Relaxed structures: Ge/Si0.84375Ge0.15625 on Si(001)

Each layer is strained to the substrate's lattice, and an alloy is one quasirandom cell.

A superlattice of the two layers (Ge56Si40), relaxed in r2SCAN:
96
Lattice="7.682 0 0 0 7.682 0 0 0 33.8865" pbc="T T T"
Ge 0.006 0.024 0.732
Ge 0 3.817 0.733
Ge 3.841 3.843 0.699
Ge 3.835 7.68 0.707
Ge 1.927 0.002 2.181
Ge 5.756 0.002 2.172
Ge 1.928 3.838 2.175
Ge 5.754 3.838 2.174
Ge 1.926 1.921 3.633
Ge 5.756 1.92 3.63
Ge 1.923 5.76 3.628
Ge 5.76 5.761 3.625
Ge 0 1.921 5.08
Ge 3.841 1.92 5.088
Ge 0 5.761 5.08
Ge 3.841 5.761 5.083
Ge 0 -0.001 6.535
Ge -0.001 3.841 6.536
Ge 3.842 3.842 6.538
Ge 3.841 7.68 6.538
Ge 1.92 0 7.991
Ge 5.762 0 7.991
Ge 1.92 3.841 7.991
Ge 5.762 3.841 7.991
Ge 1.921 1.92 9.445
Ge 5.761 1.92 9.444
Ge 1.921 5.762 9.446
Ge 5.761 5.761 9.445
Ge -0.001 1.92 10.898
Ge 3.842 1.921 10.9
Ge 3.842 5.761 10.901
Ge 7.681 5.762 10.898
Ge 0 3.841 12.349
Ge 3.843 0 12.356
Ge 7.68 0 12.353
Ge 3.841 3.841 12.357
Ge 1.915 3.843 13.807
Ge 5.766 3.843 13.808
Ge 1.918 7.68 13.805
Ge 5.763 7.68 13.814
Ge 1.913 1.919 15.255
Ge 5.769 1.924 15.263
Ge 1.915 5.764 15.262
Ge 5.767 5.758 15.27
Ge 0.004 1.917 16.734
Ge 3.837 1.943 16.7
Ge 3.837 5.742 16.712
Ge 0.004 5.765 16.735
Si 0.001 0 18.148
Ge 3.841 0.006 18.145
Si 0.024 3.842 18.125
Si 3.817 3.837 18.117
Si 1.898 0.003 19.52
Si 5.784 0.004 19.522
Si 1.924 3.837 19.496
Ge 5.758 3.838 19.496
Si 1.917 1.924 20.873
Si 5.765 1.902 20.894
Si 1.941 5.757 20.854
Si 5.741 5.781 20.875
Si 0.004 1.92 22.241
Si 3.837 1.917 22.235
Ge 0.004 5.762 22.247
Si 3.837 5.765 22.241
Si 0.004 0.029 23.623
Si 3.837 0.006 23.601
Si 0 3.812 23.617
Si 3.841 3.836 23.596
Si 1.924 0.012 24.966
Si 5.758 0.012 24.966
Si 1.921 3.83 24.961
Si 5.761 3.83 24.961
Si 1.92 1.921 26.337
Si 5.762 1.924 26.342
Si 1.916 5.762 26.29
Si 5.766 5.759 26.295
Si 0.003 1.917 27.707
Si 3.837 1.941 27.685
Ge 3.838 5.74 27.682
Ge 0.003 5.765 27.706
Si 0 0.025 29.101
Ge 3.841 0.03 29.097
Si 0.023 3.816 29.079
Si 3.817 3.813 29.073
Si 1.899 0.012 30.475
Si 5.783 0.013 30.477
Si 1.923 3.827 30.452
Ge 5.758 3.828 30.453
Si 1.917 1.924 31.838
Si 1.943 5.757 31.797
Si 5.739 5.781 31.819
Si 5.765 1.901 31.861
Si 0.005 1.922 33.201
Si 3.837 1.916 33.192
Ge 0.004 5.759 33.184
Si 3.836 5.765 33.18
